Relaxed structures from a DFT study of interstitial H in amorphous InGaZnO4 of low density (4.75 g/cm³)

They can include metastable forms and reference structures, such as a clean host or a free molecule. Learned potentials proposed many of the starting structures, and made any amorphous part.

A periodic cell (Ga24HIn24O96Zn24, charge -1), relaxed in r2SCAN:
169
Lattice="13.7055 0 0 0 13.7055 0 0 0 13.7055" pbc="T T T"
In 7.032 1.574 0.019
Zn 12.086 11.389 0.024
O 2.208 12.691 0.033
O 7.503 8.253 0.18
Zn 1.083 10.888 0.264
O 13.111 1.057 0.4
Ga 7.615 6.425 0.364
Ga 3.113 8.317 0.415
O 4.858 7.987 0.707
O 10.298 11.476 0.656
In 3.971 11.486 0.813
O 8.563 0.451 0.853
O 6.268 5.28 0.917
Ga 10.345 7.479 0.9
Zn 3.743 2.071 1.05
O 11.761 6.283 0.973
O 5.861 10.665 1.022
In 10.279 4.385 1.112
In 0.039 6.879 1.142
O 5.576 2.35 1.219
O 2.5 9.956 1.196
O 9.133 6.117 1.299
O 2.129 7.072 1.297
O 13.502 12.044 1.341
In 1.051 0.176 1.372
Ga 6.39 8.959 1.558
Zn 12.213 1.918 1.815
O 8.657 3.058 1.766
Zn 4.988 6.447 1.929
O 2.23 1.754 2.111
Zn 6.743 3.761 2.053
O 10.56 8.643 2.24
O 11.752 3.674 2.295
O 13.489 8.656 2.275
Ga 9.104 1.369 2.427
In 9.737 10.557 2.352
O 7.817 9.795 2.568
O 3.887 12.342 2.701
O 10.821 0.864 2.778
O 0.539 5.663 2.828
Zn 1.579 9.133 2.909
O 3.805 5.347 2.951
O 6.043 7.748 3.018
Ga 2.258 6.288 3.061
Ga 12.044 8.77 3.399
In 13.279 11.855 3.415
O 1.194 13.389 3.472
O 11.61 10.613 3.592
O 13.214 1.897 3.672
In 13.162 4.155 3.785
O 6.357 3.948 3.879
O 1.261 10.733 3.928
Ga 2.477 12.071 3.854
O 8.144 0.977 3.962
O 2.516 7.866 3.976
In 1.623 1.685 4.13
O 9.105 11.481 4.183
Zn 5.08 12.778 4.207
Ga 7.557 10.35 4.27
Ga 11.748 0.987 4.437
Zn 4.836 4.89 4.506
O 1.315 3.661 4.712
O 5.391 0.9 4.76
Ga 5.934 7.903 4.839
O 12.269 12.962 4.833
O 6.547 11.777 4.889
In 6.91 2.405 5.005
O 11.92 8.223 5.079
Zn 10.845 11.666 5.127
O 12.133 5.077 5.274
In 8.155 13.101 5.303
O 3.345 12.542 5.365
O 7.303 9.034 5.484
In 9.963 5.17 5.603
O 4.675 9.002 5.639
O 5.708 6.298 5.703
O 10.948 1.637 5.892
In 12.953 6.801 6.038
O 2.685 1.81 6.074
H 9.36 2.254 6.07
O 3.75 4.572 6.114
In 2.773 8.331 6.064
Ga 4.457 1.238 6.28
Ga 2.19 3.672 6.319
O 1.262 6.908 6.281
O 8.491 2.647 6.378
O 9.876 12.55 6.565
Zn 6.014 9.989 6.739
O 5.714 2.529 6.883
O 2.078 10.071 7.046
Ga 3.074 11.687 6.972
Ga 4.613 5.88 7.122
Zn 10.926 0.413 7.35
O 7.327 13.482 7.276
O 4.748 11.222 7.503
O 4.446 0.121 7.722
O 1.345 4.162 7.848
O 10.492 5.057 7.783
O 3.447 7.095 7.815
Zn 7.774 1.551 7.95
Zn 8.757 12.005 8.005
O 13.041 6.597 8.135
O 7.212 10.848 8.124
Ga 5.897 12.509 8.089
O 1.932 12.494 8.238
In 1.452 6.252 8.278
Zn 9.899 3.403 8.379
O 9.681 1.494 8.476
Ga 5.395 3.158 8.59
O 5.218 4.997 8.658
In 2.713 0.723 8.764
O 0.766 1.368 8.974
Zn 0.177 3.149 9.018
Ga 11.747 5.649 8.999
In 1.526 10.486 9.039
O 11.71 13.427 9.069
O 3.885 2.451 9.384
O 6.878 2.44 9.479
Zn 13.665 13.429 9.587
O 12.484 4.133 9.83
O 9.22 11.752 9.847
Zn 7.789 10.306 9.931
O 5.966 12.719 9.933
O 3.34 10.605 10.006
O 13.433 11.393 9.95
Zn 10.35 0.872 10.155
O 2.113 6.046 10.245
O 0.756 8.832 10.178
In 11.241 11.697 10.172
O 9.508 3.597 10.275
In 4.136 5.712 10.343
O 8.658 8.578 10.419
O 11.223 6.683 10.47
Zn 4.234 12.157 10.734
O 3.229 0.115 10.784
O 11.453 9.688 10.753
Ga 8.097 2.691 10.891
O 5.137 7.412 10.893
Ga 10.326 8.238 10.994
Ga 13.276 9.841 11.105
O 8.597 0.826 11.227
Zn 11.21 3.463 11.199
Ga 7.054 13.471 11.162
In 4.254 9.294 11.254
O 6.386 9.813 11.279
In 4.33 2.074 11.407
Zn 1.374 7.386 11.442
O 11.506 1.603 11.487
O 0.436 0.035 11.606
O 4.665 4.15 11.638
In 7.089 7.867 11.623
O 5.856 0.813 12.157
O 11.39 12.696 12.233
Ga 2.139 0.18 12.264
O 7.526 5.989 12.271
Ga 12.584 0.529 12.418
In 11.859 6.134 12.427
O 2.703 8.476 12.369
O 7.669 12.237 12.397
O 7.497 3.175 12.533
O 4.42 11.26 12.483
Zn 6.189 4.615 12.649
O 0.053 6.827 12.727
O 10.469 7.793 12.802
O 11.041 4.313 12.89
O 13.394 10.287 12.858
Zn 6.385 10.917 12.897
O 2.963 1.695 12.976
In 9.447 12.912 13.127

A periodic cell (Ga24HIn24O96Zn24, charge -1), relaxed in HSE06:
169
Lattice="13.7055 0 0 0 13.7055 0 0 0 13.7055" pbc="T T T"
Zn 12.082 11.396 0.035
O 2.205 12.718 0.036
O 7.49 8.245 0.179
Zn 1.085 10.923 0.257
O 13.106 1.063 0.414
Ga 7.625 6.425 0.365
Ga 3.119 8.32 0.411
O 4.856 7.998 0.732
O 10.289 11.451 0.677
O 8.552 0.466 0.833
In 3.976 11.471 0.814
O 6.284 5.282 0.923
Ga 10.367 7.478 0.922
Zn 3.729 2.091 1.036
O 11.781 6.292 0.981
O 5.861 10.664 1.023
In 10.285 4.387 1.114
O 5.575 2.343 1.19
In 0.054 6.863 1.157
O 2.497 9.962 1.17
O 9.15 6.116 1.284
O 2.13 7.103 1.317
O 13.497 12.06 1.345
In 1.045 0.187 1.37
Ga 6.394 8.96 1.562
Zn 12.215 1.939 1.832
O 8.675 3.061 1.766
Zn 5.006 6.454 1.935
Zn 6.75 3.746 2.044
O 2.219 1.761 2.102
O 11.758 3.702 2.294
O 10.558 8.621 2.281
O 13.482 8.614 2.312
Ga 9.093 1.368 2.42
In 9.745 10.532 2.372
O 7.821 9.802 2.567
O 3.878 12.34 2.684
O 10.811 0.883 2.772
O 0.57 5.629 2.803
Zn 1.574 9.132 2.909
O 3.815 5.367 2.958
O 6.056 7.756 3.03
Ga 2.267 6.296 3.066
Ga 12.047 8.772 3.433
In 13.278 11.866 3.409
O 1.188 13.412 3.461
O 11.624 10.616 3.578
O 13.192 1.918 3.681
In 13.134 4.196 3.799
Ga 2.468 12.096 3.838
O 8.134 0.946 3.948
O 6.351 3.902 3.869
O 1.259 10.756 3.891
O 2.495 7.865 3.996
In 1.592 1.716 4.103
O 9.121 11.45 4.197
Zn 5.082 12.762 4.192
Ga 7.564 10.338 4.273
Ga 11.737 0.986 4.431
Zn 4.853 4.875 4.501
O 1.263 3.667 4.724
O 5.383 0.88 4.755
O 12.263 12.962 4.814
Ga 5.952 7.881 4.852
O 6.569 11.781 4.853
In 6.891 2.367 4.997
O 11.934 8.29 5.134
Zn 10.86 11.648 5.137
O 12.102 5.171 5.241
In 8.165 13.083 5.293
O 3.342 12.521 5.352
O 7.308 9.027 5.486
In 9.919 5.304 5.626
O 5.734 6.272 5.708
O 4.687 8.95 5.672
O 10.934 1.622 5.882
O 2.677 1.823 6.006
H 9.341 2.241 6.049
O 3.726 4.592 6.087
In 12.932 6.844 6.083
In 2.772 8.324 6.074
Ga 4.429 1.231 6.257
O 8.463 2.606 6.348
Ga 2.183 3.671 6.299
O 1.233 6.949 6.308
O 9.869 12.54 6.562
Zn 6.013 9.948 6.769
O 5.667 2.533 6.854
Ga 3.078 11.679 6.962
Ga 4.615 5.864 7.109
O 2.09 10.063 7.057
O 7.331 13.464 7.268
Zn 10.908 0.413 7.35
O 4.761 11.234 7.472
O 4.427 0.123 7.704
O 1.354 4.158 7.838
O 10.497 5.103 7.807
O 3.445 7.074 7.793
Zn 7.805 1.535 7.938
Zn 8.752 11.964 7.994
O 7.207 10.82 8.133
Ga 5.893 12.514 8.079
O 13.057 6.595 8.163
O 1.952 12.476 8.24
In 1.465 6.237 8.267
Zn 9.914 3.444 8.4
O 9.706 1.53 8.472
Ga 5.391 3.139 8.569
O 5.191 4.974 8.648
In 2.723 0.693 8.791
O 0.789 1.36 8.978
Zn 0.194 3.147 9.014
Ga 11.759 5.657 9.025
In 1.542 10.485 9.043
O 11.695 13.423 9.089
O 3.903 2.416 9.394
O 6.892 2.456 9.435
Zn 13.646 13.447 9.6
O 12.481 4.12 9.823
O 9.239 11.71 9.829
Zn 7.803 10.272 9.927
O 13.433 11.399 9.942
O 5.959 12.72 9.922
O 3.356 10.585 10.004
Zn 10.344 0.887 10.159
O 2.135 6.053 10.226
O 0.771 8.858 10.199
In 11.241 11.697 10.181
O 9.506 3.6 10.292
In 4.147 5.71 10.336
O 8.672 8.552 10.44
O 11.248 6.689 10.503
Zn 4.234 12.145 10.747
O 3.216 0.096 10.798
O 11.46 9.695 10.757
Ga 8.084 2.689 10.867
O 5.156 7.406 10.857
Ga 10.344 8.24 11.017
Ga 13.281 9.863 11.103
Ga 7.045 13.473 11.15
O 8.569 0.831 11.179
Zn 11.209 3.471 11.219
In 4.27 9.277 11.238
O 6.392 9.791 11.289
In 4.323 2.087 11.411
Zn 1.382 7.378 11.442
O 11.495 1.609 11.501
O 0.415 0.054 11.621
O 4.66 4.159 11.636
In 7.091 7.85 11.615
O 5.844 0.817 12.137
Ga 2.123 0.196 12.265
O 7.521 5.99 12.278
O 11.36 12.708 12.257
Ga 12.565 0.541 12.437
O 2.752 8.433 12.357
O 7.663 12.253 12.397
O 7.472 3.155 12.508
In 11.878 6.15 12.454
O 4.418 11.245 12.493
Zn 6.188 4.611 12.657
O 0.076 6.804 12.746
O 10.5 7.813 12.827
O 11.058 4.337 12.904
O 13.396 10.31 12.852
Zn 6.386 10.913 12.896
O 2.952 1.716 12.956
In 9.43 12.874 13.167
In 7.016 1.562 13.698

A periodic cell (Ga24HIn24O96Zn24, charge -1), relaxed in r2SCAN:
169
Lattice="13.7055 0 0 0 13.7055 0 0 0 13.7055" pbc="T T T"
In 6.886 1.438 0.098
O 7.542 8.244 0.183
O 13.071 0.98 0.415
Ga 7.629 6.412 0.384
Ga 3.156 8.32 0.391
O 4.907 7.931 0.665
In 3.847 11.503 0.704
O 10.303 11.687 0.684
Ga 10.332 7.521 0.807
Zn 0.691 10.222 0.764
Zn 3.662 2.091 0.938
O 8.554 0.549 0.962
O 6.319 5.229 0.952
O 11.794 6.365 0.972
O 5.767 10.651 1.018
In 0.122 6.862 1.054
O 2.533 9.939 1.051
In 10.349 4.446 1.179
O 2.213 6.986 1.202
O 5.501 2.321 1.28
O 9.169 6.159 1.308
In 1.036 0.05 1.357
O 13.483 11.956 1.399
Ga 6.358 8.959 1.521
Zn 12.292 1.981 1.799
Zn 5.03 6.422 1.9
O 13.523 8.824 1.909
O 8.75 3.192 1.962
O 2.203 1.691 2.054
Zn 6.765 3.696 2.078
O 10.501 8.769 2.084
In 9.633 10.69 2.279
O 11.84 3.724 2.35
Ga 9.155 1.477 2.518
O 7.79 9.804 2.534
O 0.634 5.635 2.723
O 3.806 12.267 2.668
O 10.884 0.962 2.822
O 3.871 5.29 2.92
Ga 2.351 6.273 2.958
O 6.062 7.732 2.992
Ga 12.029 8.895 3.078
In 13.203 11.881 3.478
O 1.18 13.314 3.484
O 13.322 1.92 3.65
O 11.493 10.643 3.595
Zn 0.951 8.725 3.697
In 13.34 4.194 3.775
Ga 2.409 11.896 3.801
O 6.343 3.791 3.91
O 1.111 10.642 3.935
O 2.532 7.758 4.018
In 1.731 1.616 4.077
O 8.951 11.629 4.1
O 8.413 1.2 4.217
Ga 7.535 10.326 4.246
Zn 4.979 12.659 4.178
Ga 11.864 1.052 4.424
O 12.924 8.12 4.403
Zn 4.854 4.81 4.477
O 1.444 3.596 4.723
Ga 5.958 7.856 4.811
O 5.782 0.624 4.891
O 6.419 11.622 4.925
O 12.195 13.013 4.876
Zn 10.652 11.848 5.039
O 12.185 5.07 5.244
In 7.327 2.719 5.253
O 3.294 12.392 5.31
In 7.801 13.195 5.262
O 7.335 8.984 5.444
O 5.783 6.22 5.636
O 4.687 8.89 5.666
O 2.939 1.728 5.951
O 11.354 1.853 5.981
In 10.784 3.884 6.082
In 2.775 8.248 6.12
O 3.93 4.4 6.171
In 12.68 7.02 6.224
Ga 4.711 1.146 6.265
Ga 2.337 3.536 6.325
O 1.071 7.059 6.36
O 8.771 3.534 6.47
O 9.735 12.726 6.488
H 11.13 7.715 6.624
Zn 6.018 9.946 6.693
Ga 3.048 11.597 6.942
O 6.015 2.403 6.989
Ga 4.726 5.827 7.08
O 2.053 10.002 7.064
Zn 10.771 0.513 7.315
O 7.247 13.377 7.349
O 4.71 11.123 7.501
O 4.496 0.076 7.724
O 3.472 6.959 7.735
O 1.427 4.037 7.814
Zn 8.728 11.997 7.943
O 10.748 4.685 7.971
O 7.201 10.783 8.108
Ga 5.852 12.367 8.148
Zn 7.541 1.332 8.209
In 1.486 6.138 8.209
O 1.942 12.457 8.195
O 13.14 6.385 8.272
O 9.454 1.485 8.421
Zn 9.309 3.514 8.45
Ga 5.428 3.196 8.598
O 5.359 5.022 8.639
In 2.73 0.686 8.684
O 0.781 1.331 8.863
Zn 0.267 3.124 9.092
In 1.51 10.486 9.056
O 11.636 13.514 9.053
Ga 11.889 5.475 9.155
O 3.882 2.47 9.265
Zn 13.625 13.467 9.563
O 6.782 2.416 9.66
O 9.2 11.737 9.79
Zn 7.823 10.246 9.895
O 3.337 10.611 9.996
O 13.405 11.454 9.967
O 5.933 12.67 9.972
Zn 10.273 0.926 10.094
O 12.645 4.043 10.096
In 11.217 11.724 10.138
O 2.183 6.035 10.183
O 0.742 8.884 10.223
In 4.207 5.78 10.304
O 9.402 3.554 10.355
O 8.679 8.514 10.354
O 11.193 6.586 10.472
O 3.202 0.184 10.74
O 11.448 9.681 10.651
O 5.244 7.473 10.752
Zn 4.136 12.196 10.759
Ga 10.361 8.207 10.907
Ga 8.035 2.638 11.066
Ga 13.245 9.879 11.138
Zn 11.156 3.438 11.247
In 4.315 9.32 11.23
Ga 6.99 13.415 11.22
O 8.552 0.773 11.262
In 4.345 2.125 11.304
O 6.476 9.822 11.317
Zn 1.421 7.378 11.373
O 0.401 0.221 11.547
O 4.765 4.179 11.54
O 11.28 1.572 11.608
In 7.141 7.853 11.625
Ga 2.11 0.353 12.229
O 5.785 0.804 12.153
O 11.384 12.702 12.187
O 7.528 5.963 12.296
O 2.843 8.325 12.301
Ga 12.539 0.564 12.397
In 11.887 6.122 12.418
O 4.461 11.261 12.426
O 7.633 12.325 12.559
O 7.476 3.096 12.714
Zn 6.199 4.582 12.696
O 0.089 6.803 12.658
O 10.489 7.793 12.724
O 2.93 1.921 12.84
O 11.044 4.324 12.936
O 13.279 10.253 12.897
Zn 6.393 10.912 12.935
In 9.456 13.094 13.112
Zn 12.075 11.491 13.7
O 2.345 12.94 13.688

A periodic cell (Ga24HIn24O96Zn24, charge -1), relaxed in HSE06:
169
Lattice="13.7055 0 0 0 13.7055 0 0 0 13.7055" pbc="T T T"
Zn 12.059 11.499 0
In 6.885 1.453 0.082
O 7.524 8.245 0.179
O 13.07 0.974 0.426
Ga 7.631 6.423 0.382
Ga 3.154 8.311 0.38
O 4.896 7.943 0.695
In 3.839 11.482 0.703
O 10.279 11.675 0.695
Ga 10.343 7.527 0.806
Zn 0.663 10.214 0.774
O 8.542 0.565 0.949
Zn 3.654 2.101 0.937
O 6.329 5.241 0.954
O 11.804 6.383 0.974
O 2.515 9.934 0.996
O 5.761 10.653 1.02
In 0.127 6.859 1.064
In 10.358 4.458 1.179
O 2.206 6.999 1.215
O 5.504 2.325 1.26
O 9.181 6.162 1.284
In 1.034 0.044 1.354
O 13.471 11.962 1.405
Ga 6.354 8.964 1.528
Zn 12.295 1.99 1.81
Zn 5.044 6.43 1.912
O 13.511 8.812 1.922
O 2.195 1.683 2.049
O 8.762 3.2 1.951
Zn 6.77 3.698 2.075
O 10.495 8.767 2.089
O 11.857 3.749 2.331
In 9.63 10.68 2.291
Ga 9.14 1.487 2.518
O 7.789 9.813 2.534
O 0.639 5.645 2.73
O 3.777 12.235 2.664
O 10.869 0.997 2.831
O 3.869 5.321 2.938
Ga 2.35 6.296 2.968
O 6.073 7.741 3.008
Ga 12.018 8.895 3.084
In 13.186 11.891 3.472
O 1.164 13.327 3.475
O 11.488 10.646 3.589
O 13.308 1.937 3.654
Zn 0.919 8.735 3.735
In 13.327 4.219 3.774
Ga 2.381 11.906 3.802
O 6.351 3.777 3.91
O 1.08 10.658 3.931
O 2.502 7.769 4.044
In 1.712 1.634 4.056
O 8.948 11.626 4.099
O 8.384 1.207 4.214
Ga 7.54 10.318 4.249
Zn 4.958 12.622 4.175
Ga 11.857 1.066 4.425
O 12.89 8.124 4.421
Zn 4.867 4.806 4.475
O 1.415 3.597 4.719
Ga 5.983 7.841 4.826
O 5.763 0.585 4.878
O 6.424 11.612 4.906
O 12.179 13.023 4.855
Zn 10.644 11.847 5.044
O 12.174 5.08 5.243
In 7.77 13.197 5.245
In 7.352 2.751 5.26
O 3.271 12.367 5.308
O 7.348 8.98 5.448
O 5.809 6.204 5.647
O 4.702 8.849 5.694
O 2.95 1.744 5.884
O 11.355 1.867 5.981
In 10.798 3.893 6.101
In 2.78 8.247 6.136
Ga 4.706 1.143 6.238
O 3.923 4.407 6.154
In 12.677 7.032 6.244
Ga 2.339 3.534 6.298
O 1.059 7.098 6.388
O 8.789 3.554 6.461
O 9.724 12.731 6.483
H 11.14 7.731 6.674
Zn 6.017 9.925 6.712
Ga 3.044 11.591 6.946
O 6.015 2.399 6.963
Ga 4.73 5.814 7.072
O 2.062 9.994 7.083
Zn 10.763 0.513 7.312
O 7.242 13.371 7.335
O 4.714 11.139 7.482
O 4.482 0.087 7.705
O 3.469 6.938 7.713
O 1.446 4.034 7.797
Zn 8.722 11.975 7.927
O 10.751 4.702 7.976
O 7.191 10.777 8.114
Ga 5.849 12.374 8.142
Zn 7.562 1.321 8.193
In 1.493 6.126 8.195
O 1.956 12.441 8.214
O 13.153 6.362 8.271
O 9.467 1.503 8.418
Zn 9.318 3.532 8.464
Ga 5.438 3.177 8.588
O 5.338 5 8.634
In 2.748 0.66 8.716
O 0.814 1.322 8.877
Zn 0.295 3.121 9.085
In 1.522 10.477 9.068
O 11.634 13.504 9.064
Ga 11.901 5.471 9.163
O 3.913 2.439 9.282
O 6.822 2.44 9.622
Zn 13.62 13.472 9.57
O 9.223 11.705 9.766
Zn 7.836 10.226 9.888
O 3.35 10.587 9.995
O 13.403 11.449 9.967
O 5.93 12.685 9.963
Zn 10.28 0.935 10.097
O 12.655 4.031 10.082
In 11.221 11.72 10.139
O 2.202 6.037 10.161
O 0.751 8.899 10.248
In 4.215 5.776 10.301
O 9.42 3.547 10.37
O 8.688 8.492 10.358
O 11.22 6.587 10.484
O 11.45 9.681 10.646
O 5.257 7.465 10.724
O 3.202 0.167 10.758
Zn 4.143 12.177 10.766
Ga 10.373 8.202 10.905
Ga 8.044 2.634 11.054
Ga 13.241 9.889 11.14
O 8.544 0.772 11.247
In 4.327 9.303 11.221
Ga 6.982 13.427 11.215
In 4.333 2.139 11.317
Zn 11.177 3.445 11.266
O 6.478 9.804 11.318
Zn 1.429 7.364 11.372
O 4.757 4.187 11.545
O 0.395 0.215 11.564
O 11.3 1.578 11.603
In 7.143 7.843 11.607
O 5.789 0.83 12.139
Ga 2.105 0.351 12.234
O 11.354 12.716 12.202
O 7.522 5.974 12.298
O 2.889 8.275 12.287
Ga 12.534 0.566 12.409
In 11.899 6.138 12.431
O 4.456 11.239 12.431
O 7.621 12.335 12.549
O 7.468 3.094 12.693
Zn 6.203 4.587 12.696
O 0.103 6.782 12.674
O 10.504 7.8 12.725
O 2.922 1.925 12.832
O 11.065 4.346 12.948
O 13.257 10.257 12.897
Zn 6.389 10.906 12.933
In 9.433 13.071 13.133
O 2.351 12.953 13.699

A periodic cell (Ga24HIn24O96Zn24, charge -1), relaxed in r2SCAN:
169
Lattice="13.7055 0 0 0 13.7055 0 0 0 13.7055" pbc="T T T"
In 6.951 1.455 0.065
O 7.534 8.223 0.181
O 13.109 1.005 0.324
Zn 1.032 10.828 0.258
Ga 7.638 6.389 0.372
Ga 3.157 8.258 0.388
O 10.278 11.604 0.64
Ga 10.359 7.514 0.8
O 4.892 7.961 0.772
In 3.952 11.404 0.807
O 8.605 0.54 0.908
O 11.791 6.319 0.931
Zn 3.735 2.008 1.01
O 6.309 5.234 0.953
O 5.871 10.632 1.031
In 10.395 4.439 1.121
In 0.086 6.873 1.115
O 2.465 9.886 1.146
O 5.557 2.309 1.277
O 9.189 6.137 1.272
O 2.192 6.992 1.257
In 1.011 0.099 1.366
O 13.459 11.992 1.357
Ga 6.435 8.934 1.583
Zn 12.278 1.93 1.732
O 8.806 3.187 1.995
Zn 5.07 6.424 1.987
O 10.59 8.765 2.049
O 2.261 1.627 2.085
Zn 6.742 3.695 2.077
O 11.918 3.701 2.244
O 13.478 8.664 2.21
In 9.693 10.648 2.305
Ga 9.197 1.418 2.473
O 7.843 9.773 2.591
O 3.812 12.182 2.72
O 10.93 0.923 2.783
O 0.637 5.722 2.838
Zn 1.552 9.098 2.88
O 6.168 7.684 3.042
O 3.923 5.33 3.052
Ga 2.382 6.296 3.051
Ga 11.993 8.786 3.299
In 13.186 11.812 3.433
O 1.156 13.304 3.47
O 13.37 1.863 3.576
In 13.445 4.075 3.646
O 11.495 10.608 3.646
O 6.579 3.894 3.946
O 2.6 7.907 3.915
O 1.132 10.642 3.948
Ga 2.38 11.943 3.855
O 8.958 11.72 4.03
In 1.776 1.557 4.118
O 8.437 1.294 4.162
Ga 7.628 10.373 4.295
Zn 4.968 12.547 4.268
Ga 11.904 1.038 4.404
O 1.543 3.574 4.607
Zn 5.034 4.79 4.565
In 8.35 3.4 4.753
O 12.219 12.994 4.835
O 5.678 0.523 4.88
Ga 6.087 7.855 4.869
O 11.851 7.989 4.875
O 6.476 11.612 5.016
Zn 10.616 11.924 5.025
O 12.506 4.888 5.274
In 7.697 13.379 5.264
O 3.255 12.412 5.355
O 7.438 9.01 5.483
O 4.779 8.932 5.619
In 10.791 3.954 5.81
O 5.9 6.245 5.775
In 13.024 6.789 5.931
O 2.911 1.757 5.96
O 11.419 1.875 5.95
In 2.847 8.336 6.02
O 3.876 4.562 6.122
O 1.327 6.9 6.181
Ga 4.704 1.18 6.264
Ga 2.351 3.592 6.252
O 9.68 12.83 6.445
Zn 6.063 10.039 6.665
O 8.082 3.562 7.039
Ga 3.063 11.647 7.005
O 5.726 2.458 7.1
H 7.322 4.15 7.137
Ga 4.702 5.884 7.135
O 2.08 10.014 7.051
Zn 10.768 0.575 7.267
O 7.22 13.53 7.382
O 4.72 11.143 7.546
O 4.394 0.04 7.703
O 1.43 4.098 7.748
O 10.737 4.815 7.737
O 3.495 7.093 7.75
Zn 7.501 1.681 7.935
Zn 8.695 12.162 7.945
O 13.124 6.537 8.031
O 7.22 10.877 8.087
Ga 5.844 12.458 8.137
In 1.543 6.19 8.165
O 1.888 12.445 8.243
O 9.475 1.595 8.358
Zn 9.483 3.603 8.495
In 2.705 0.677 8.744
Ga 5.269 3.147 8.717
O 5.221 4.997 8.709
O 0.756 1.333 8.855
Zn 0.258 3.134 8.972
Ga 11.899 5.572 8.964
In 1.5 10.455 9.034
O 11.616 13.496 8.992
O 3.734 2.464 9.451
Zn 13.604 13.431 9.476
O 6.723 2.434 9.703
O 9.166 11.787 9.789
O 12.625 4.128 9.897
Zn 7.807 10.274 9.85
O 13.358 11.413 9.886
Zn 10.252 0.95 10.018
O 3.296 10.58 10.039
O 5.924 12.664 9.982
In 11.182 11.742 10.102
O 2.132 6.065 10.171
O 0.703 8.852 10.19
O 8.658 8.522 10.335
O 9.437 3.607 10.384
In 4.143 5.721 10.399
O 11.263 6.636 10.372
O 11.396 9.701 10.674
O 3.202 0.086 10.782
Zn 4.185 12.131 10.772
O 5.192 7.41 10.865
Ga 10.342 8.197 10.882
Ga 8.032 2.672 11.014
Ga 13.204 9.881 11.065
O 8.575 0.804 11.25
Zn 11.234 3.456 11.165
In 4.302 9.281 11.227
Ga 7.014 13.456 11.171
O 6.448 9.806 11.281
O 11.416 1.584 11.428
In 4.292 2.055 11.424
Zn 1.381 7.398 11.384
O 0.408 0.062 11.512
In 7.136 7.847 11.621
O 4.653 4.139 11.681
Ga 2.086 0.151 12.243
O 5.798 0.78 12.183
O 11.371 12.697 12.172
Ga 12.553 0.53 12.323
O 7.51 5.952 12.281
O 2.784 8.378 12.331
In 11.909 6.123 12.361
O 4.434 11.203 12.492
O 7.621 12.321 12.504
O 7.501 3.12 12.692
Zn 6.185 4.567 12.699
O 0.092 6.818 12.697
O 10.478 7.738 12.688
O 13.335 10.303 12.822
O 11.114 4.303 12.874
Zn 6.41 10.895 12.907
O 2.916 1.666 12.97
In 9.45 13.027 13.079
Zn 12.045 11.418 13.696
O 2.163 12.638 13.702
